Relaxed structures from a DFT study of the CsCl-type RuAl(110) / 4 atomic planes of Mo2N (fcc metal with ordered N in half of its octahedral holes)(001) / CsCl-type RuAl(110) junction

They can include metastable forms and reference structures, such as a clean host or a free molecule. Learned potentials proposed many of the starting structures, and made any amorphous part.

The stack (Al70Mo40N20Ru70), relaxed in r2SCAN under constraints:
200
Lattice="4.2306 0 0 0 21.0118 0 0 0 41" pbc="T T F"
Ru 2.115 0 6.5
Al 0 1.501 6.5
Ru 2.115 3.002 6.5
Al 0 4.503 6.5
Ru 2.115 6.003 6.5
Al 0 7.504 6.5
Ru 2.115 9.005 6.5
Al 0 10.506 6.5
Ru 2.115 12.007 6.5
Al 0 13.508 6.5
Ru 2.115 15.008 6.5
Al 0 16.509 6.5
Ru 2.115 18.01 6.5
Al 0 19.511 6.5
Ru 0 0 8.602
Al 2.115 1.501 8.602
Ru 0 3.002 8.602
Al 2.115 4.503 8.602
Ru 0 6.003 8.602
Al 2.115 7.504 8.602
Ru 0 9.005 8.602
Al 2.115 10.506 8.602
Ru 0 12.007 8.602
Al 2.115 13.508 8.602
Ru 0 15.008 8.602
Al 2.115 16.509 8.602
Ru 0 18.01 8.602
Al 2.115 19.511 8.602
Al 0 1.454 10.673
Ru 2.115 2.998 10.679
Al 0 4.542 10.67
Ru 2.115 6.042 10.689
Al 0 7.527 10.718
Ru 2.115 8.998 10.731
Al 4.23 10.459 10.691
Ru 2.115 11.976 10.68
Al 0 13.507 10.666
Ru 2.115 15.041 10.678
Al 0 16.558 10.691
Ru 2.115 18.018 10.734
Al 0 19.491 10.726
Ru 2.115 20.973 10.697
Al 2.115 1.422 12.717
Ru 0 2.995 12.693
Al 2.115 4.578 12.696
Ru 0 11.954 12.74
Al 2.115 13.514 12.659
Ru 0 15.061 12.735
Ru 0 6.042 12.831
Al 2.115 10.47 12.846
Al 2.115 7.513 12.883
Ru 4.23 8.996 12.916
Al 2.115 16.54 12.851
Ru 0 18.018 12.92
Al 2.115 19.5 12.891
Ru 0 20.976 12.853
Al 0 13.512 14.561
Al 0 1.567 14.728
Ru 2.115 3.014 14.743
Al 0 4.448 14.69
Al 4.23 10.596 14.899
Ru 2.115 12.113 14.893
Ru 2.115 14.905 14.917
Al 4.23 16.412 14.897
Al 4.23 7.458 14.988
Al 4.23 19.544 14.997
Ru 2.115 0.096 15.099
Ru 2.115 5.897 15.066
Ru 2.115 9.009 15.182
Ru 2.115 17.99 15.186
Mo 2.114 2.937 17.023
Mo 2.114 11.368 17.149
Mo 4.229 13.471 17.113
N 2.114 0.826 17.246
N 2.115 5.085 17.228
Mo 4.229 5.155 17.243
Mo 2.115 7.229 17.192
Mo 2.114 15.575 17.219
Mo 2.113 19.71 17.188
Mo 4.23 0.789 17.272
N 2.114 9.299 17.291
Mo 4.23 9.284 17.296
N 2.114 17.646 17.305
Mo 4.229 17.687 17.317
N 2.114 13.462 17.513
Mo 4.229 2.95 18.929
Mo 4.229 7.161 19.086
Mo 4.23 11.341 19.064
Mo 4.23 15.596 19.105
Mo 4.23 19.776 19.104
N 2.114 2.966 19.29
Mo 2.114 5.063 19.335
N 2.114 7.184 19.327
N 2.114 11.39 19.332
N 2.115 19.759 19.308
Mo 2.114 0.878 19.37
Mo 2.113 9.289 19.439
N 2.114 15.57 19.439
Mo 2.115 13.504 19.501
Mo 2.114 17.634 19.47
Mo 4.229 5.039 21.03
Mo 4.229 0.911 21.061
N 4.229 2.974 21.09
Mo 0 9.255 21.091
N 4.229 7.154 21.201
N 4.23 11.36 21.203
Mo 4.229 13.481 21.198
N 4.229 15.578 21.241
Mo 4.229 17.667 21.159
N 4.229 19.798 21.221
Mo 2.114 2.948 21.426
Mo 2.114 11.383 21.446
Mo 2.114 19.782 21.425
Mo 2.114 7.203 21.466
Mo 2.114 15.595 21.6
N 4.229 5.081 23.018
Mo 2.114 0.856 23.213
N 4.229 0.897 23.226
N 4.229 9.245 23.24
Mo 2.114 9.259 23.236
Mo 4.229 2.969 23.311
Mo 4.228 11.314 23.339
Mo 2.114 13.39 23.289
N 4.229 13.46 23.303
N 4.229 17.719 23.285
Mo 2.114 17.755 23.258
Mo 4.23 19.845 23.342
Mo 2.115 5.076 23.417
Mo 4.23 7.176 23.382
Mo 4.23 15.612 23.506
Ru 4.229 0.545 25.346
Ru 4.229 9.524 25.348
Ru 4.228 18.439 25.429
Al 2.113 11.076 25.544
Ru 4.229 12.636 25.468
Al 2.113 20.003 25.532
Al 2.113 2.122 25.637
Ru 4.228 3.628 25.615
Ru 4.228 6.42 25.637
Al 2.113 7.938 25.629
Al 2.113 14.083 25.845
Ru 4.228 15.516 25.786
Al 2.113 16.964 25.799
Al 2.113 5.02 25.969
Ru 2.113 0.515 27.611
Ru 2.113 9.537 27.615
Al 4.228 11.02 27.648
Al 4.228 20.044 27.64
Al 4.228 1.992 27.681
Al 4.229 8.063 27.684
Ru 2.113 12.49 27.702
Ru 2.113 18.568 27.675
Ru 2.113 3.473 27.797
Ru 2.113 6.579 27.79
Al 4.228 13.956 27.837
Ru 2.113 15.539 27.837
Al 4.228 17.111 27.811
Al 4.228 5.02 27.872
Ru 4.228 0.515 29.797
Al 2.113 1.975 29.84
Al 2.113 8.074 29.839
Ru 4.229 9.535 29.8
Al 2.113 11.005 29.813
Ru 4.228 12.491 29.842
Ru 4.228 18.572 29.832
Al 2.113 20.053 29.805
Ru 4.228 3.492 29.853
Al 2.113 5.027 29.865
Ru 4.229 6.557 29.851
Al 2.113 13.992 29.861
Ru 4.228 15.536 29.851
Al 2.113 17.08 29.857
Ru 2.113 0.523 31.929
Al 4.228 2.024 31.929
Ru 2.113 3.525 31.929
Al 4.228 5.026 31.929
Ru 2.113 6.527 31.929
Al 4.228 8.028 31.929
Ru 2.113 9.529 31.929
Al 4.228 11.029 31.929
Ru 2.113 12.53 31.929
Al 4.228 14.031 31.929
Ru 2.113 15.532 31.929
Al 4.228 17.033 31.929
Ru 2.113 18.534 31.929
Al 4.228 20.034 31.929
Ru 4.228 0.523 34.031
Al 2.113 2.024 34.031
Ru 4.228 3.525 34.031
Al 2.113 5.026 34.031
Ru 4.228 6.527 34.031
Al 2.113 8.028 34.031
Ru 4.228 9.529 34.031
Al 2.113 11.029 34.031
Ru 4.228 12.53 34.031
Al 2.113 14.031 34.031
Ru 4.228 15.532 34.031
Al 2.113 17.033 34.031
Ru 4.228 18.534 34.031
Al 2.113 20.034 34.031

The stack (Al70Mo40N20Ru70), relaxed in r2SCAN under constraints:
200
Lattice="4.2306 0 0 0 21.0118 0 0 0 41" pbc="T T F"
Ru 2.115 0 6.5
Al 0 1.501 6.5
Ru 2.115 3.002 6.5
Al 0 4.503 6.5
Ru 2.115 6.003 6.5
Al 0 7.504 6.5
Ru 2.115 9.005 6.5
Al 0 10.506 6.5
Ru 2.115 12.007 6.5
Al 0 13.508 6.5
Ru 2.115 15.008 6.5
Al 0 16.509 6.5
Ru 2.115 18.01 6.5
Al 0 19.511 6.5
Ru 0 0 8.602
Al 2.115 1.501 8.602
Ru 0 3.002 8.602
Al 2.115 4.503 8.602
Ru 0 6.003 8.602
Al 2.115 7.504 8.602
Ru 0 9.005 8.602
Al 2.115 10.506 8.602
Ru 0 12.007 8.602
Al 2.115 13.508 8.602
Ru 0 15.008 8.602
Al 2.115 16.509 8.602
Ru 0 18.01 8.602
Al 2.115 19.511 8.602
Ru 2.115 0.038 10.691
Al 0 1.523 10.72
Ru 2.115 2.994 10.732
Al 0 4.456 10.692
Ru 2.115 5.973 10.681
Al 0 7.505 10.667
Ru 2.116 9.038 10.679
Al 0 10.555 10.693
Ru 2.115 12.015 10.736
Al 0 13.487 10.726
Ru 2.115 14.969 10.697
Al 0 16.463 10.674
Ru 2.115 18.007 10.681
Al 0 19.552 10.671
Ru 0 5.951 12.741
Al 2.116 7.512 12.661
Ru 0 9.058 12.739
Al 2.115 16.43 12.716
Ru 0 18.005 12.695
Al 2.115 19.587 12.701
Ru 0 0.038 12.836
Al 2.115 4.466 12.846
Al 2.115 1.51 12.885
Ru 0 2.992 12.917
Al 2.116 10.537 12.855
Ru 0 12.014 12.923
Al 2.115 13.496 12.893
Ru 0 14.971 12.853
Al 0 7.509 14.565
Al 0 16.574 14.726
Ru 2.115 18.018 14.746
Al 0 19.454 14.697
Al 0 4.593 14.899
Ru 2.116 6.11 14.893
Ru 2.116 8.903 14.922
Al 0 10.409 14.904
Al 0 1.456 14.992
Al 0 13.542 15
Ru 2.116 15.105 15.099
Ru 2.115 20.906 15.074
Ru 2.115 3.008 15.184
Ru 2.115 11.989 15.191
Mo 2.118 17.963 17.026
Mo 0 7.485 17.117
Mo 2.119 1.238 17.197
Mo 2.117 5.379 17.151
Mo 2.117 9.585 17.222
Mo 2.117 13.718 17.192
N 2.116 15.849 17.248
N 2.116 20.107 17.227
Mo 0 20.178 17.247
Mo 0.001 3.293 17.299
N 2.115 3.309 17.293
Mo 0 11.696 17.32
N 2.115 11.655 17.31
Mo 0.001 15.811 17.275
N 2.116 7.472 17.517
Mo 0.001 17.973 18.931
Mo 0.001 1.171 19.089
Mo 0.001 5.35 19.064
Mo 0.001 9.606 19.108
Mo 0.001 13.785 19.106
N 2.116 1.194 19.332
N 2.116 5.4 19.334
N 2.117 13.768 19.312
N 2.116 17.988 19.293
Mo 2.116 20.086 19.339
Mo 2.115 3.299 19.442
N 2.116 9.58 19.441
Mo 2.116 15.899 19.371
Mo 2.117 7.513 19.504
Mo 2.116 11.644 19.476
Mo 0 20.062 21.032
Mo 0.002 3.266 21.092
Mo 0.001 15.932 21.059
N 0.001 17.997 21.093
N 0.001 1.165 21.202
N 0.001 5.37 21.203
Mo 0.001 7.49 21.198
N 0.001 9.588 21.242
Mo 0 11.677 21.163
N 0 13.809 21.223
Mo 2.116 5.394 21.447
Mo 2.116 13.792 21.429
Mo 2.116 17.97 21.428
Mo 2.116 1.215 21.471
Mo 2.117 9.604 21.604
N 0 20.105 23.019
N 0 3.256 23.242
Mo 2.115 3.272 23.237
N 0 15.921 23.225
Mo 2.116 15.88 23.214
Mo 0.001 5.326 23.338
Mo 2.116 7.4 23.289
N 4.23 7.47 23.308
N 0 11.728 23.287
Mo 2.116 11.766 23.26
Mo 0.003 13.857 23.343
Mo 0.002 17.992 23.313
Mo 0.002 1.186 23.384
Mo 2.116 20.093 23.418
Mo 0.002 9.617 23.509
Ru 4.23 15.582 25.345
Ru 4.23 3.551 25.351
Ru 4.23 12.465 25.434
Al 2.115 5.102 25.543
Ru 4.23 6.664 25.463
Al 2.115 14.029 25.534
Ru 4.23 0.448 25.641
Al 2.115 1.965 25.635
Al 2.115 17.161 25.633
Ru 4.23 18.667 25.614
Al 2.114 8.115 25.841
Ru 4.229 9.549 25.788
Al 2.114 10.995 25.806
Al 2.115 20.061 25.971
Ru 2.115 3.565 27.618
Al 4.23 14.073 27.642
Ru 2.114 15.555 27.612
Al 4.23 2.092 27.688
Al 4.23 5.048 27.65
Ru 2.114 6.519 27.701
Ru 2.114 12.598 27.681
Al 4.229 17.032 27.681
Ru 2.115 0.607 27.794
Al 4.229 7.983 27.835
Ru 2.114 9.566 27.84
Al 4.23 11.14 27.817
Ru 2.114 18.512 27.797
Al 4.23 20.058 27.874
Al 2.115 2.102 29.843
Ru 4.23 3.564 29.804
Al 2.114 5.034 29.815
Ru 4.23 6.52 29.845
Ru 4.23 12.6 29.837
Al 2.114 14.082 29.809
Ru 4.23 15.555 29.8
Al 2.114 17.015 29.843
Ru 4.23 0.585 29.855
Al 2.114 8.018 29.864
Ru 4.229 9.563 29.854
Al 2.114 11.107 29.861
Ru 4.229 18.531 29.856
Al 2.114 20.065 29.868
Ru 2.114 0.554 31.933
Al 4.229 2.055 31.933
Ru 2.114 3.556 31.933
Al 4.229 5.057 31.933
Ru 2.114 6.558 31.933
Al 4.229 8.059 31.933
Ru 2.114 9.56 31.933
Al 4.229 11.06 31.933
Ru 2.114 12.561 31.933
Al 4.229 14.062 31.933
Ru 2.114 15.563 31.933
Al 4.229 17.064 31.933
Ru 2.114 18.565 31.933
Al 4.229 20.065 31.933
Ru 4.229 0.554 34.035
Al 2.114 2.055 34.035
Ru 4.229 3.556 34.035
Al 2.114 5.057 34.035
Ru 4.229 6.558 34.035
Al 2.114 8.059 34.035
Ru 4.229 9.56 34.035
Al 2.114 11.06 34.035
Ru 4.229 12.561 34.035
Al 2.114 14.062 34.035
Ru 4.229 15.563 34.035
Al 2.114 17.064 34.035
Ru 4.229 18.565 34.035
Al 2.114 20.065 34.035

The stack (Al70Mo40N20Ru70), relaxed in r2SCAN under constraints:
200
Lattice="4.2306 0 0 0 21.0118 0 0 0 41" pbc="T T F"
Ru 2.115 0 6.5
Al 0 1.501 6.5
Ru 2.115 3.002 6.5
Al 0 4.503 6.5
Ru 2.115 6.003 6.5
Al 0 7.504 6.5
Ru 2.115 9.005 6.5
Al 0 10.506 6.5
Ru 2.115 12.007 6.5
Al 0 13.508 6.5
Ru 2.115 15.008 6.5
Al 0 16.509 6.5
Ru 2.115 18.01 6.5
Al 0 19.511 6.5
Ru 0 0 8.602
Al 2.115 1.501 8.602
Ru 0 3.002 8.602
Al 2.115 4.503 8.602
Ru 0 6.003 8.602
Al 2.115 7.504 8.602
Ru 0 9.005 8.602
Al 2.115 10.506 8.602
Ru 0 12.007 8.602
Al 2.115 13.508 8.602
Ru 0 15.008 8.602
Al 2.115 16.509 8.602
Ru 0 18.01 8.602
Al 2.115 19.511 8.602
Al 4.229 1.449 10.692
Ru 2.114 2.965 10.676
Al 4.229 4.501 10.665
Ru 2.114 6.039 10.676
Al 4.23 7.558 10.691
Ru 2.114 9.023 10.733
Al 4.229 10.495 10.727
Ru 2.114 11.974 10.704
Al 4.23 13.468 10.681
Ru 2.114 15.006 10.681
Al 4.229 16.545 10.678
Ru 2.114 18.046 10.696
Al 4.229 19.528 10.722
Ru 2.114 20.998 10.733
Al 2.113 4.499 12.636
Ru 4.228 2.945 12.739
Ru 4.229 6.058 12.733
Al 2.113 13.438 12.725
Ru 4.229 15.005 12.717
Al 2.113 16.578 12.703
Al 2.113 1.453 12.842
Al 2.113 7.557 12.834
Ru 4.228 18.042 12.844
Ru 4.228 9.027 12.918
Al 2.113 10.51 12.901
Ru 4.228 11.981 12.865
Al 2.113 19.511 12.898
Ru 4.228 20.994 12.918
Al 4.228 4.504 14.575
Al 4.228 16.459 14.733
Ru 2.112 5.901 14.849
Al 4.228 13.576 14.758
Ru 2.113 15.026 14.766
Al 4.227 1.579 14.894
Ru 2.112 3.104 14.862
Al 4.227 7.423 14.879
Al 4.227 10.55 15.004
Al 4.226 19.461 14.994
Ru 2.112 12.109 15.118
Ru 2.111 17.91 15.077
Ru 2.111 0 15.2
Ru 2.111 8.998 15.197
Mo 2.107 14.962 17.04
Mo 2.108 2.349 17.109
Mo 2.107 6.583 17.105
Mo 4.223 4.46 17.178
Mo 2.108 10.734 17.211
Mo 2.108 19.212 17.197
N 2.108 0.278 17.317
Mo 4.224 0.254 17.3
N 2.11 8.655 17.315
Mo 4.224 8.684 17.305
Mo 4.224 12.841 17.338
Mo 4.224 17.103 17.336
N 2.108 12.862 17.356
N 2.11 17.076 17.38
N 2.108 4.468 17.484
Mo 4.223 2.333 19.003
Mo 4.223 6.603 19.002
Mo 4.223 14.961 19.003
Mo 4.224 10.761 19.085
Mo 4.223 19.18 19.074
N 2.108 2.368 19.277
N 2.107 6.569 19.281
N 2.108 10.767 19.348
N 2.108 14.972 19.296
N 2.107 19.18 19.34
Mo 2.108 0.273 19.485
Mo 2.107 4.47 19.466
Mo 2.109 8.661 19.483
Mo 2.108 12.874 19.465
Mo 2.108 17.072 19.463
N 4.222 2.374 21.128
N 4.222 6.561 21.131
Mo 4.221 0.274 21.188
Mo 4.22 8.662 21.197
N 4.223 10.755 21.194
N 4.223 14.976 21.167
N 4.223 19.195 21.185
Mo 4.22 4.467 21.305
Mo 4.221 12.837 21.318
Mo 4.22 17.113 21.322
Mo 2.107 2.385 21.399
Mo 2.108 6.553 21.4
Mo 2.108 14.975 21.411
Mo 2.11 10.773 21.493
Mo 2.109 19.175 21.487
N 4.221 0.305 23.228
Mo 4.225 2.438 23.235
Mo 4.227 6.503 23.238
N 4.219 8.633 23.24
Mo 2.104 4.472 23.342
Mo 0.002 10.81 23.32
Mo 4.227 14.978 23.271
Mo 4.228 19.134 23.311
Mo 2.106 0.45 23.386
N 4.218 4.47 23.398
Mo 2.105 8.487 23.382
N 4.219 12.9 23.392
Mo 2.106 12.967 23.379
Mo 2.105 16.99 23.38
N 4.219 17.051 23.397
Ru 2.1 2.844 25.416
Ru 2.101 6.135 25.408
Ru 2.101 14.989 25.386
Al 4.216 4.489 25.608
Ru 2.1 11.901 25.632
Ru 2.1 18.083 25.627
Ru 2.099 9.175 25.671
Al 4.216 13.458 25.693
Al 4.216 16.53 25.687
Ru 2.099 20.823 25.678
Al 4.215 1.398 25.777
Al 4.215 7.585 25.77
Al 4.214 10.52 25.976
Al 4.214 19.472 25.967
Al 2.1 4.491 27.636
Ru 4.215 3.008 27.71
Ru 4.215 5.975 27.707
Al 2.099 7.477 27.748
Al 2.1 13.529 27.714
Ru 4.215 14.997 27.733
Al 2.1 16.464 27.711
Ru 4.214 0.008 27.849
Al 2.1 1.506 27.754
Ru 4.214 8.97 27.848
Ru 4.214 12.057 27.836
Ru 4.215 17.936 27.832
Al 2.099 10.529 27.917
Al 2.099 19.46 27.913
Ru 2.099 3.01 29.846
Ru 2.098 5.975 29.844
Ru 2.098 0.009 29.903
Al 4.214 1.527 29.897
Al 4.214 4.493 29.866
Al 4.214 7.456 29.897
Ru 2.098 8.973 29.904
Al 4.214 10.505 29.917
Ru 2.099 12.031 29.909
Al 4.214 13.528 29.906
Ru 2.098 14.998 29.858
Al 4.213 16.469 29.905
Ru 2.098 17.965 29.908
Al 4.214 19.489 29.916
Al 2.098 1.492 31.984
Ru 4.213 2.993 31.984
Al 2.098 4.493 31.984
Ru 4.213 5.994 31.984
Al 2.098 7.495 31.984
Ru 4.213 8.996 31.984
Al 2.098 10.497 31.984
Ru 4.213 11.998 31.984
Al 2.098 13.498 31.984
Ru 4.213 14.999 31.984
Al 2.098 16.5 31.984
Ru 4.213 18.001 31.984
Al 2.098 19.502 31.984
Ru 4.213 21.003 31.984
Al 4.213 1.492 34.086
Ru 2.098 2.993 34.086
Al 4.213 4.493 34.086
Ru 2.098 5.994 34.086
Al 4.213 7.495 34.086
Ru 2.098 8.996 34.086
Al 4.213 10.497 34.086
Ru 2.098 11.998 34.086
Al 4.213 13.498 34.086
Ru 2.098 14.999 34.086
Al 4.213 16.5 34.086
Ru 2.098 18.001 34.086
Al 4.213 19.502 34.086
Ru 2.098 21.003 34.086

The stack (Al70Mo40N20Ru70), relaxed in r2SCAN under constraints:
200
Lattice="4.2306 0 0 0 21.0118 0 0 0 41" pbc="T T F"
Ru 2.115 0 6.5
Al 0 1.501 6.5
Ru 2.115 3.002 6.5
Al 0 4.503 6.5
Ru 2.115 6.003 6.5
Al 0 7.504 6.5
Ru 2.115 9.005 6.5
Al 0 10.506 6.5
Ru 2.115 12.007 6.5
Al 0 13.508 6.5
Ru 2.115 15.008 6.5
Al 0 16.509 6.5
Ru 2.115 18.01 6.5
Al 0 19.511 6.5
Ru 0 0 8.602
Al 2.115 1.501 8.602
Ru 0 3.002 8.602
Al 2.115 4.503 8.602
Ru 0 6.003 8.602
Al 2.115 7.504 8.602
Ru 0 9.005 8.602
Al 2.115 10.506 8.602
Ru 0 12.007 8.602
Al 2.115 13.508 8.602
Ru 0 15.008 8.602
Al 2.115 16.509 8.602
Ru 0 18.01 8.602
Al 2.115 19.511 8.602
Al 0.002 1.496 10.66
Ru 2.117 3.031 10.68
Al 0.002 4.549 10.685
Ru 2.118 6.026 10.747
Al 0.002 7.506 10.722
Ru 2.117 8.984 10.748
Al 0.002 10.463 10.689
Ru 2.117 11.98 10.683
Al 0.002 13.514 10.664
Ru 2.117 15.041 10.676
Al 0.002 16.54 10.677
Ru 2.117 18.009 10.723
Al 0.002 19.476 10.673
Ru 2.117 20.978 10.676
Al 2.119 1.48 12.663
Ru 0.003 3.036 12.72
Ru 0.003 11.98 12.729
Al 2.118 13.535 12.67
Ru 0.003 15.066 12.739
Ru 0.004 20.95 12.73
Ru 0.004 18.009 12.847
Al 2.119 4.522 12.854
Ru 0.004 6.025 12.88
Ru 0.004 8.985 12.883
Al 2.119 10.489 12.852
Al 2.119 16.543 12.868
Al 2.119 19.472 12.867
Al 2.12 7.505 12.976
Al 0.004 1.484 14.57
Al 0.004 13.529 14.603
Al 0.005 4.407 14.82
Al 0.005 10.603 14.817
Ru 2.12 0.101 14.922
Ru 2.119 2.807 14.918
Ru 2.119 12.195 14.914
Ru 2.121 14.908 14.934
Al 0.006 16.454 14.879
Al 0.006 19.566 14.88
Al 0.006 7.503 14.995
Ru 2.121 5.867 15.178
Ru 2.122 9.153 15.194
Ru 2.122 18.009 15.188
Mo 0.016 1.212 17.191
N 0.012 7.517 17.221
N 0.011 15.915 17.189
Mo 2.128 15.964 17.216
Mo 0.012 18.004 17.245
N 0.011 20.102 17.178
Mo 2.127 20.059 17.193
Mo 2.129 3.479 17.274
Mo 2.127 7.512 17.301
Mo 2.128 11.545 17.264
Mo 0.016 13.808 17.262
N 0.013 3.372 17.357
Mo 0.012 5.489 17.362
Mo 0.015 9.543 17.362
N 0.012 11.666 17.373
Mo 2.129 1.236 18.993
Mo 2.128 18.008 19.042
Mo 2.13 13.796 19.053
Mo 2.128 5.434 19.175
Mo 2.129 9.592 19.169
N 0.013 1.222 19.304
Mo 0.013 7.508 19.323
Mo 0.014 15.872 19.267
N 0.013 18.016 19.319
Mo 0.013 20.145 19.251
Mo 0.013 3.324 19.405
Mo 0.014 11.723 19.419
N 0.014 13.797 19.4
N 0.013 5.422 19.472
N 0.013 9.611 19.451
N 2.127 1.196 21.115
N 2.128 18.019 21.134
Mo 2.128 3.294 21.182
N 2.128 13.833 21.184
Mo 2.128 15.906 21.166
N 2.127 5.396 21.284
Mo 2.127 7.486 21.333
N 2.127 9.615 21.266
Mo 2.128 11.758 21.318
Mo 2.126 20.122 21.262
Mo 0.012 1.183 21.412
Mo 0.012 18.037 21.417
Mo 0.012 9.623 21.544
Mo 0.014 13.834 21.53
Mo 0.014 5.382 21.593
Mo 2.129 1.129 23.224
N 2.124 3.246 23.23
N 2.126 15.964 23.212
Mo 2.127 18.087 23.224
Mo 0.01 3.14 23.312
Mo 2.128 9.627 23.34
Mo 2.134 13.822 23.322
Mo 0.012 16.085 23.321
Mo 0.009 20.118 23.285
Mo 2.132 5.405 23.397
N 2.125 7.529 23.406
Mo 0.011 7.572 23.393
Mo 0.01 11.667 23.37
N 2.124 11.716 23.397
N 2.123 20.113 23.365
Ru 0 0.755 25.406
Ru 0.001 9.624 25.398
Ru 4.229 18.481 25.394
Al 2.115 20.132 25.591
Ru 4.227 3.817 25.667
Ru 4.229 6.521 25.664
Al 2.115 8.068 25.706
Al 2.114 11.18 25.706
Ru 4.228 12.726 25.65
Ru 4.226 15.442 25.673
Al 2.113 2.216 25.765
Al 2.112 17.033 25.77
Al 2.111 5.139 26.018
Al 2.11 14.107 25.98
Al 4.227 20.131 27.609
Ru 2.111 0.599 27.705
Al 4.226 2.102 27.73
Al 4.227 8.164 27.719
Ru 2.111 9.627 27.738
Al 4.226 11.093 27.717
Al 4.226 17.147 27.736
Ru 2.111 18.651 27.703
Ru 2.11 12.57 27.845
Ru 2.11 3.587 27.866
Al 4.226 5.144 27.923
Ru 2.11 6.686 27.857
Al 4.225 14.1 27.914
Ru 2.109 15.655 27.856
Ru 4.222 0.599 29.839
Ru 4.223 18.652 29.838
Al 2.107 2.075 29.901
Ru 4.222 3.593 29.905
Al 2.107 5.129 29.925
Ru 4.223 6.658 29.91
Al 2.107 8.16 29.913
Ru 4.222 9.627 29.863
Al 2.107 11.097 29.908
Ru 4.222 12.595 29.909
Al 2.107 14.122 29.921
Ru 4.222 15.656 29.902
Al 2.107 17.172 29.897
Al 2.107 20.131 29.864
Ru 2.103 0.622 31.983
Al 4.218 2.123 31.983
Ru 2.103 3.623 31.983
Al 4.218 5.124 31.983
Ru 2.103 6.625 31.983
Al 4.218 8.126 31.983
Ru 2.103 9.627 31.983
Al 4.218 11.128 31.983
Ru 2.103 12.628 31.983
Al 4.218 14.129 31.983
Ru 2.103 15.63 31.983
Al 4.218 17.131 31.983
Ru 2.103 18.632 31.983
Al 4.218 20.133 31.983
Ru 4.218 0.622 34.086
Al 2.103 2.123 34.086
Ru 4.218 3.623 34.086
Al 2.103 5.124 34.086
Ru 4.218 6.625 34.086
Al 2.103 8.126 34.086
Ru 4.218 9.627 34.086
Al 2.103 11.128 34.086
Ru 4.218 12.628 34.086
Al 2.103 14.129 34.086
Ru 4.218 15.63 34.086
Al 2.103 17.131 34.086
Ru 4.218 18.632 34.086
Al 2.103 20.133 34.086
